Relaxed surfaces of Y2C (R-3m)

Miller indices refer to the conventional cell with roughly a = 3.5 Å, c = 17.9 Å. A slab's termination, or an adsorbate's site, needn't be the most stable one. Unless it was free, the lattice is the bulk crystal's, which may come from another functional.

A (0001) slab (3 C and 6 Y atoms), relaxed in LDA:
9
Lattice="3.5239 0 0 -1.762 3.0518 0 0 0 30.0376" pbc="T T F"
Y 0 0 7.72
C 0 2.035 8.953
Y 1.762 1.017 10.36
Y 0 2.035 13.691
C 1.762 1.017 15.019
Y 0 0 16.347
Y 1.762 1.017 19.677
C 0 0 21.085
Y 0 2.035 22.317

A (10-14) slab (6 C and 12 Y atoms), relaxed in LDA:
18
Lattice="3.5239 0 0 0 7.2828 0 0 0 28.1577" pbc="T T F"
Y 0 3.862 7.727
Y 0 7.092 7.919
C 1.762 5.395 7.95
Y 1.762 5.555 10.288
C 0 7.235 10.278
Y 1.762 1.654 10.365
Y 0 0.046 12.728
C 1.762 1.707 12.799
Y 0 3.378 12.917
Y 1.762 1.738 15.241
C 0 3.408 15.358
Y 1.762 5.07 15.43
Y 0 3.461 17.792
C 1.762 5.163 17.88
Y 0 6.843 17.869
Y 1.762 5.306 20.238
C 0 7.003 20.208
Y 1.762 1.253 20.43

A (10-11) slab (5 C and 10 Y atoms), relaxed in LDA:
15
Lattice="3.5239 0 0 -1.762 6.1251 0 0 0 28.9026" pbc="T T F"
Y 0 4.715 7.71
C 1.762 5.949 8.514
Y 1.762 1.411 9.224
Y 1.762 5.088 10.713
C 1.762 0.478 11.425
Y 0 1.967 12.226
Y 0 5.648 13.693
C 0 1.014 14.451
Y 1.762 2.504 15.21
Y 0 0.06 16.677
C 1.762 1.549 17.477
Y 0 3.064 18.189
Y 1.762 0.617 19.679
C 0 2.204 20.389
Y 1.762 3.438 21.192

A (1 0 -1 10) slab (10 C and 20 Y atoms), relaxed in LDA:
30
Lattice="3.5239 0 0 0 11.8307 0 0 0 30.569" pbc="T T F"
Y 0 6.681 7.825
C 1.762 5.226 8.53
Y 0 3.713 8.991
Y 1.762 9.4 9.241
C 0 7.895 9.838
Y 1.762 6.342 10.617
Y 0 0.273 10.779
C 1.762 10.542 11.329
Y 0 9.006 12.051
Y 1.762 2.886 12.308
C 0 1.307 12.932
Y 1.762 11.603 13.572
Y 0 5.517 13.892
C 1.762 3.953 14.495
Y 0 2.398 15.116
Y 1.762 8.143 15.453
C 0 6.588 16.074
Y 1.762 5.024 16.677
Y 0 10.768 16.997
C 1.762 9.234 17.637
Y 0 7.655 18.261
Y 1.762 1.535 18.518
C 0 -0.001 19.24
Y 1.762 10.268 19.79
Y 0 4.199 19.952
C 1.762 2.646 20.731
Y 0 1.14 21.328
Y 1.762 6.828 21.578
C 0 5.315 22.039
Y 1.762 3.86 22.744

A (0 1 -1 11) slab (14 C and 28 Y atoms), relaxed in LDA:
42
Lattice="3.5239 0 0 1.762 12.716 0 0 0 37.4497" pbc="T T F"
Y 1.762 0.072 9.354
Y 3.524 3.713 9.563
C 1.762 2.319 10.067
Y 1.762 9.709 10.48
C 1.762 12.095 10.766
Y 3.524 1.592 11.657
Y 3.524 6.87 11.915
C 3.524 9.298 12.022
Y 3.524 11.663 12.518
Y 1.762 4.209 13.387
C 1.762 6.635 13.533
Y 1.762 9.033 13.764
Y 3.524 1.54 14.994
C 3.524 3.983 15.08
Y 3.524 6.391 15.224
Y 3.524 11.577 16.377
C 1.762 1.293 16.633
Y 1.762 3.731 16.746
Y 1.762 8.88 17.781
C 1.762 11.299 18.017
Y 3.524 1.01 18.267
Y 3.524 6.173 19.183
C 3.524 8.6 19.433
Y 3.524 11.019 19.669
Y 1.762 3.452 20.704
C 1.762 5.891 20.817
Y 1.762 8.323 21.073
Y 3.524 0.793 22.225
C 3.524 3.201 22.37
Y 3.524 5.644 22.456
Y 3.524 10.867 23.686
C 1.762 0.549 23.916
Y 1.762 2.975 24.063
Y 1.762 8.237 24.932
C 1.762 10.601 25.428
Y 3.524 0.313 25.535
Y 3.524 5.592 25.792
C 3.524 7.805 26.683
Y 3.524 10.191 26.969
C 1.762 4.864 27.383
Y 3.524 3.471 27.887
Y 1.762 7.111 28.096

A (20-25) slab (10 C and 20 Y atoms), relaxed in LDA:
30
Lattice="3.5239 0 0 -1.762 13.1073 0 0 0 28.8008" pbc="T T F"
Y 0 4.403 7.732
C 1.762 5.81 8.208
Y 0 7.499 8.565
Y 0 11.417 9.103
C 1.762 12.856 9.637
Y 1.762 1.445 9.888
Y 1.762 5.458 10.548
C 0 7.09 10.886
Y 1.762 8.75 11.308
Y 1.762 12.604 11.956
C 1.762 1.153 12.271
Y 0 2.778 12.694
Y 0 6.702 13.311
C 1.762 8.322 13.713
Y 0 9.942 14.11
Y 1.762 0.757 14.691
C 0 2.377 15.088
Y 1.762 3.997 15.49
Y 1.762 7.92 16.107
C 0 9.545 16.53
Y 1.762 11.202 16.845
Y 0 1.948 17.493
C 1.762 3.609 17.915
Y 0 5.241 18.252
Y 0 9.254 18.913
C 1.762 10.95 19.164
Y 0 12.389 19.698
Y 1.762 3.199 20.235
C 0 4.889 20.592
Y 1.762 6.295 21.069

A (10-17) slab (8 C and 16 Y atoms), relaxed in LDA:
24
Lattice="3.5239 0 0 -1.762 9.3375 0 0 0 29.8292" pbc="T T F"
Y 0 8.523 7.79
C 1.762 6.951 8.224
Y 0 5.386 8.426
Y 0 1.651 9.647
C 1.762 0.014 9.973
Y 1.762 7.709 10.471
Y 1.762 3.992 11.574
C 0 2.332 11.937
Y 1.762 0.728 12.345
Y 0 6.326 13.582
C 1.762 4.686 13.911
Y 0 3.053 14.27
Y 1.762 8.64 15.559
C 0 7.007 15.918
Y 1.762 5.367 16.247
Y 1.762 1.627 17.484
C 0 0.024 17.893
Y 0 7.701 18.255
Y 0 3.984 19.358
C 1.762 2.342 19.856
Y 0 0.704 20.182
Y 1.762 6.307 21.403
C 0 4.742 21.605
Y 1.762 3.17 22.039

A (01-18) slab (9 C and 18 Y atoms), relaxed in LDA:
27
Lattice="3.5239 0 0 0 10.1347 0 0 0 33.197" pbc="T T F"
Y 0 4.512 9.267
Y 1.762 0.861 9.572
C 1.762 3.197 9.948
C 0 0.399 11.069
Y 0 8.084 11.19
Y 0 2.713 11.626
C 1.762 7.992 12.823
Y 1.762 0.238 12.872
Y 1.762 5.573 13.01
Y 0 7.972 14.552
C 0 5.576 14.734
Y 0 3.137 14.951
Y 1.762 5.564 16.404
C 1.762 3.115 16.599
Y 1.762 0.667 16.793
Y 0 3.093 18.246
C 0 0.654 18.463
Y 0 8.393 18.645
Y 1.762 0.658 20.187
Y 1.762 5.992 20.325
C 1.762 8.373 20.374
Y 0 3.517 21.571
Y 0 8.281 22.007
C 0 5.832 22.128
C 1.762 3.033 23.249
Y 1.762 5.369 23.625
Y 0 1.718 23.93

A (01-15) slab (7 C and 14 Y atoms), relaxed in LDA:
21
Lattice="3.5239 0 0 1.762 7.8964 0 0 0 32.5742" pbc="T T F"
Y 3.524 5.616 8.804
C 1.762 4.48 9.75
Y 1.762 2.06 9.96
C 3.524 2.06 11.548
Y 3.524 4.413 11.486
Y 1.762 7.587 12.187
Y 1.762 2.309 13.309
C 1.762 0.014 13.88
Y 3.524 5.592 14.668
Y 3.524 0.381 15.533
C 1.762 5.964 16.287
Y 1.762 3.651 17.041
Y 3.524 6.336 17.907
C 3.524 4.017 18.694
Y 3.524 1.722 19.266
Y 1.762 4.341 20.387
C 1.762 1.972 21.027
Y 3.524 7.515 21.088
Y 3.524 1.971 22.614
C 1.762 7.448 22.824
Y 3.524 6.312 23.771

A (1 1 -2 12) slab (10 C and 20 Y atoms), relaxed in LDA:
30
Lattice="6.1036 0 0 2.0345 9.2819 0 0 0 27.637" pbc="T T F"
Y 6.292 3.246 7.814
Y 3.071 1.662 8.863
C 2.083 3.639 8.902
Y 3.903 4.778 9.587
C 5.121 2.692 9.704
Y 6.136 0.442 9.964
Y 1.009 3.466 10.928
C 2.03 1.199 10.976
Y 5.081 8.311 11.149
Y 4.058 2.128 11.984
C 7.119 9.212 12.056
Y 2.053 7 12.241
Y 1.022 0.783 13.148
C 4.063 7.858 13.265
Y 5.066 5.651 13.371
Y 6.123 8.733 14.266
C 7.127 6.526 14.372
Y 2.03 4.319 14.489
Y 3.033 7.384 15.396
C 4.071 5.172 15.581
Y 5.097 2.974 15.652
Y 6.109 6.073 16.488
Y 2.043 1.636 16.709
C 1.022 3.904 16.661
Y 3.019 4.66 17.673
C 4.035 2.41 17.932
Y 5.253 0.324 18.05
C 0.969 1.463 18.735
Y 6.085 3.44 18.774
Y 2.863 1.856 19.823

A (31-42) slab (13 C and 26 Y atoms), relaxed in LDA:
39
Lattice="6.3735 0 0 2.4768 12.0934 0 0 0 26.2894" pbc="T T F"
Y 4.812 1.493 7.666
C 0.09 0.172 8.386
Y 3.664 4.759 8.504
Y 4.282 10.802 8.519
C 5.329 3.269 9.011
Y 2.528 7.937 9.423
Y 1.016 1.954 9.473
C 4.308 6.483 9.85
Y 7.896 11.328 10.199
Y 6.312 5.134 10.264
C 3.467 9.792 10.437
Y 5.356 8.335 11.033
Y 4.466 2.467 11.071
C 6.398 1.035 11.492
Y 3.451 5.707 11.917
Y 4.404 11.66 11.864
C 5.401 4.315 12.344
Y 2.508 9.005 12.663
Y 0.951 2.866 12.778
C 4.425 7.587 13.145
Y 5.422 0.214 13.511
Y 6.343 6.169 13.626
C 3.449 10.859 13.946
Y 4.446 3.514 14.425
Y 5.399 9.467 14.373
C 6.349 2.045 14.797
Y 1.907 0.613 15.219
Y 3.495 6.839 15.257
C 5.383 5.382 15.853
Y 2.538 10.04 16.025
Y 0.954 3.846 16.091
C 4.542 8.691 16.439
Y 5.357 1.126 16.816
Y 6.323 7.237 16.867
C 3.521 11.905 17.278
Y 4.569 4.372 17.77
Y 5.187 10.414 17.785
C 6.283 2.909 17.903
Y 1.561 1.588 18.623

A (13-41) slab (13 C and 26 Y atoms), relaxed in LDA:
39
Lattice="8.0906 0 0 -0.3512 9.4958 0 0 0 26.6973" pbc="T T F"
Y 3.893 3.426 7.684
C 5.818 2.757 8.598
Y 1.345 5.714 8.576
Y 7.995 2.109 8.896
C 3.463 5.067 9.205
Y 7.092 8.189 9.385
Y 5.804 4.623 9.913
C 1.102 7.467 10.018
Y 5.07 1.31 10.189
C 7.423 0.644 10.631
Y 3.422 7.015 10.661
Y 2.759 3.754 11.055
Y 1.207 9.481 11.405
C 5.049 3.179 11.701
Y 0.426 6.243 11.942
Y 7.336 2.568 12.273
C 2.713 5.694 12.544
Y 6.249 8.803 12.657
Y 4.995 5.104 13.194
C 0.416 8.216 13.349
Y 4.279 1.834 13.503
Y 2.675 7.63 14.04
C 6.561 1.243 14.154
Y 1.939 4.369 14.424
Y 0.757 0.694 14.756
C 4.226 3.758 14.996
Y 7.716 6.952 15.292
Y 6.516 3.183 15.642
Y 5.501 9.418 16.037
C 1.851 6.293 16.066
Y 4.204 5.627 16.509
C -0.269 8.966 16.68
Y 3.471 2.314 16.784
Y 1.831 8.244 17.313
C 5.812 1.871 17.493
Y 1.279 4.829 17.802
Y 7.929 1.223 18.122
C 3.456 4.18 18.099
Y 5.381 3.511 19.013

A (13-44) slab (13 C and 26 Y atoms), relaxed in LDA:
39
Lattice="7.2828 0 0 -0.4624 10.7199 0 0 0 26.8817" pbc="T T F"
Y 2.883 2.873 7.719
Y 1.086 10.322 8.543
C 3.177 4.768 8.82
C 1.778 1.744 9.337
Y 3.36 7.001 9.253
Y 6.869 7.294 9.433
C -0.298 9.515 10.145
Y 4.967 4.292 10.157
Y 1.579 4.09 10.305
C 5.087 6.679 10.786
Y 0.03 1.089 10.913
Y 3.374 1.342 11.018
Y 5.195 8.943 11.707
C 3.377 3.633 11.828
Y 1.277 9.06 11.847
C 1.713 0.656 12.632
Y 3.423 5.959 12.575
Y 6.785 6.119 12.629
Y 5.099 3.145 13.404
C 6.82 8.403 13.441
Y 1.721 2.942 13.477
C 5.107 5.43 14.249
Y 3.398 0.127 14.307
Y -0.427 10.687 14.253
Y 5.081 7.746 15.034
C 3.443 2.453 15.054
Y 1.163 7.864 15.174
Y 3.446 4.744 15.864
Y 6.79 4.997 15.969
C 1.271 10.127 16.096
Y 5.241 1.997 16.577
Y 1.854 1.794 16.724
C 6.656 7.291 16.737
Y 6.772 9.512 17.449
C 5.042 4.343 17.545
Y 2.998 9.805 17.629
C 3.644 1.318 18.062
Y 5.272 6.484 18.339
Y 3.937 3.214 19.163

A (1 2 -3 11) slab (11 C and 22 Y atoms), relaxed in LDA:
33
Lattice="8.0906 0 0 3.8372 8.4972 0 0 0 26.9028" pbc="T T F"
Y 8.797 6.448 8.404
Y 4.256 1.574 8.701
C 7.478 4.836 9.237
Y 5.235 5.057 9.546
Y 7.445 2.651 9.74
C 8.114 8.08 9.778
C 5.14 2.807 10.448
Y 5.882 8.329 10.53
Y 8.047 5.857 11.205
Y 2.778 3.124 11.39
C 5.72 6.177 11.599
Y 5.085 0.665 11.718
Y 3.481 6.441 12.384
C 2.794 0.959 12.483
Y 5.758 3.959 12.616
Y 8.592 1.276 13.238
C 3.486 4.271 13.451
Y 6.47 7.267 13.665
Y 9.305 4.584 14.287
C 4.178 7.584 14.42
Y 3.491 2.102 14.519
Y 9.978 7.878 15.185
C 1.252 2.366 15.304
Y 4.194 5.419 15.513
Y 7.015 2.686 15.698
Y 1.09 0.214 16.373
C 9.923 5.736 16.455
C 6.949 0.463 17.124
Y 7.617 5.892 17.162
Y 1.737 3.486 17.356
C 7.584 3.707 17.666
Y 10.806 6.969 18.202
Y 6.266 2.095 18.499

A (21-31) slab (10 C and 20 Y atoms), relaxed in LDA:
30
Lattice="6.3735 0 0 -2.9226 8.8535 0 0 0 26.2589" pbc="T T F"
Y 4.844 1.529 7.639
C 0.093 0.121 8.258
Y -1.1 7.53 8.267
Y 3.55 4.611 8.859
C 5.327 3.143 9.169
Y 1.014 1.783 9.52
Y 2.504 7.884 9.986
C -1.916 6.347 10.081
Y -0.031 4.869 10.552
Y 4.463 2.156 11.144
C 0.029 0.695 11.445
Y -0.988 8.053 11.696
Y 3.482 5.342 12.233
C -0.978 3.907 12.566
Y 0.95 2.414 12.881
Y 2.501 8.543 13.377
C -1.945 7.051 13.693
Y -0.031 5.615 14.026
Y 4.439 2.904 14.563
C -0.029 1.409 14.814
Y -1.012 8.802 15.115
Y 3.482 6.089 15.707
C -1.007 4.61 16.178
Y 0.947 3.073 16.273
Y 5.359 0.321 16.739
C -1.876 7.815 17.09
Y -0.099 6.346 17.4
C -0.093 1.983 18.001
Y 4.551 3.427 17.992
Y 1.529 0.575 18.62

A (12-32) slab (10 C and 20 Y atoms), relaxed in LDA:
30
Lattice="7.2828 0 0 -2.1675 7.7948 0 0 0 26.6966" pbc="T T F"
Y 2.943 2.888 7.687
C 3.224 4.941 8.539
Y 3.359 7.216 8.748
Y -0.454 7.602 8.899
C 1.742 2.072 9.417
Y 4.992 4.627 9.947
Y 1.611 4.462 10.085
C 5.071 7.072 10.318
Y 0.022 1.598 11.041
Y 3.387 1.787 11.096
C 3.396 4.169 11.682
Y 3.432 6.547 12.186
Y -0.498 6.706 12.211
C 1.693 1.255 12.781
Y 5.092 3.836 13.323
Y 1.729 3.637 13.374
C 5.127 6.218 13.916
Y 0.036 0.767 14.486
Y 3.388 0.925 14.511
C 3.425 3.303 15.014
Y 3.434 5.685 15.601
Y -0.485 5.874 15.656
C 1.75 0.4 16.379
Y 5.21 3.011 16.612
Y 1.828 2.845 16.75
C 5.079 5.401 17.28
Y 5.107 7.665 17.798
Y 3.461 0.257 17.949
C 3.597 2.531 18.158
Y 3.877 4.584 19.009

A (11-29) slab (10 C and 20 Y atoms), relaxed in LDA:
30
Lattice="6.1036 0 0 -1.0173 8.0264 0 0 0 28.9834" pbc="T T F"
Y 0.167 3.714 7.767
C 2.065 4.264 8.776
Y 3.072 2.296 9.035
Y 3.883 5.499 9.299
C 5.097 3.469 9.72
Y 0.008 1.257 10.318
Y 1.001 4.388 10.811
C 2.029 2.166 11.195
Y 3.064 0.047 11.673
Y 4.044 3.248 12.056
C 5.08 1.11 12.477
Y 5.076 6.939 12.948
Y 1.02 2.062 13.412
C 1.016 7.926 13.844
Y 2.027 5.758 14.276
Y 4.077 0.916 14.707
C 4.07 6.774 15.139
Y 5.084 4.612 15.571
Y 0.01 7.761 16.035
C 1.023 5.563 16.507
Y 2.06 3.426 16.927
Y 3.04 6.627 17.311
C 4.075 4.508 17.789
Y 5.103 2.286 18.173
Y -0.008 5.417 18.666
C 1.006 3.205 19.263
Y 2.22 1.175 19.685
Y 3.032 4.378 19.949
C 4.039 2.41 20.208
Y -0.167 2.96 21.217

A (12-38) slab (10 C and 20 Y atoms), relaxed in LDA:
30
Lattice="7.2828 0 0 -3.4102 8.6774 0 0 0 26.442" pbc="T T F"
Y 5.178 2.178 8.103
Y 2.261 4.277 8.779
C 5.709 0.232 9.07
Y 3.848 7.323 9.497
C 3.862 2.966 9.729
Y 0.604 7.523 9.681
C 2.245 5.865 10.461
Y 2.241 1.581 10.784
Y 5.633 1.502 10.972
Y 3.874 4.398 11.626
C 3.882 0.088 11.73
Y 0.513 4.479 11.735
Y 2.153 7.239 12.584
C 2.17 3.036 12.721
Y -1.209 7.405 12.708
Y 3.839 1.5 13.734
C 0.46 5.869 13.721
Y 0.477 1.665 13.858
C 2.158 0.139 14.712
Y 2.117 4.426 14.707
Y -1.244 4.507 14.816
Y 4.28 7.403 15.47
Y 0.388 7.323 15.658
C 0.385 3.04 15.981
C -1.232 5.939 16.713
Y 2.026 1.382 16.761
Y 6.065 1.581 16.945
C -3.079 8.672 17.372
Y 0.369 4.628 17.663
Y -2.548 6.726 18.339

A (22-43) slab (12 C and 24 Y atoms), relaxed in LDA:
36
Lattice="6.1036 0 0 1.0173 12.2079 0 0 0 25.2729" pbc="T T F"
Y 6.342 4.773 7.741
Y 3.984 7.173 8.078
C 2.11 5.919 8.196
Y 2.139 10.739 8.546
Y 4.886 0.965 8.879
C 4.011 11.904 9.014
Y 3.126 4.364 9.513
C 5.155 5.752 9.46
Y 1.089 7.084 9.88
Y 5.033 10.334 10.302
C 7.071 11.731 10.276
Y 1.975 0.854 10.691
Y 6.159 4.151 11.131
C 2.094 5.461 11.425
Y 4.122 6.798 11.541
Y 1.988 10.131 11.959
Y 5.034 0.567 12.329
C 4.018 11.441 12.256
Y 3.104 3.884 12.944
C 5.137 5.218 13.017
Y 1.064 6.528 13.314
Y 5.034 9.861 13.732
C 0.958 11.198 13.848
Y 1.979 0.3 14.142
Y 6.163 3.597 14.581
C 2.084 4.928 14.997
Y 4.123 6.324 14.971
Y 1.963 9.575 15.393
Y 5.012 0.087 15.76
C 4 10.907 15.812
C 5.145 4.755 16.259
Y 3.252 3.486 16.394
Y 0.913 5.92 16.727
C 0.941 10.74 17.077
Y 5.171 9.485 17.195
Y 2.813 11.886 17.532

A (11-23) slab (9 C and 18 Y atoms), relaxed in LDA:
27
Lattice="6.1036 0 0 -1.0173 6.2918 0 0 0 29.5759" pbc="T T F"
Y 0.172 4.676 7.722
C 2.043 5.738 8.342
Y 4.953 0.727 8.393
Y 3.065 4.018 9.405
C 5.097 5.388 9.581
Y 2.032 0.359 10.164
Y -0.001 3.567 11.01
C 2.039 4.822 11.447
Y 4.052 6.116 11.788
Y 3.042 3.046 12.738
C 5.088 4.338 13.063
Y 1.014 5.604 13.491
Y -0.001 2.553 14.404
C 2.035 3.825 14.788
Y 4.07 5.096 15.172
Y 3.055 2.046 16.085
C 5.085 3.312 16.512
Y 1.027 4.603 16.838
Y 0.017 1.534 17.788
C 2.03 2.827 18.129
Y 4.07 4.082 18.566
Y 3.054 0.998 19.412
C 5.076 2.261 19.995
Y 1.005 3.631 20.171
Y 0.133 0.63 21.183
C 2.026 1.911 21.234
Y 3.897 2.974 21.853

A (12-35) slab (10 C and 20 Y atoms), relaxed in LDA:
30
Lattice="6.3735 0 0 0.9742 9.2724 0 0 0 26.731" pbc="T T F"
Y 6.364 8.737 7.771
C 6.505 6.788 8.805
Y 4.472 2.768 8.861
Y 0.966 4.712 9.196
C 5.374 0.774 9.591
Y 4.543 6.283 9.85
C 5.486 4.082 10.468
Y 1.043 7.947 10.548
Y 3.527 0.288 10.973
Y 6.387 2.005 11.396
C 5.407 7.454 11.763
Y 3.499 3.648 12.008
Y 6.352 5.326 12.508
C 4.446 1.563 12.823
Y 3.485 6.996 13.106
Y 6.339 8.712 13.625
C 4.404 4.873 13.908
Y 2.499 1.11 14.223
Y 5.351 2.788 14.723
C 4.417 8.255 14.968
Y 2.464 4.431 15.335
Y 5.323 6.148 15.758
Y 2.408 7.761 16.183
C 3.365 2.354 16.263
Y 4.308 0.153 16.881
C 3.477 5.662 17.14
Y 1.51 1.724 17.535
Y 4.379 3.668 17.87
C 3.319 8.921 17.926
Y 3.461 6.972 18.96
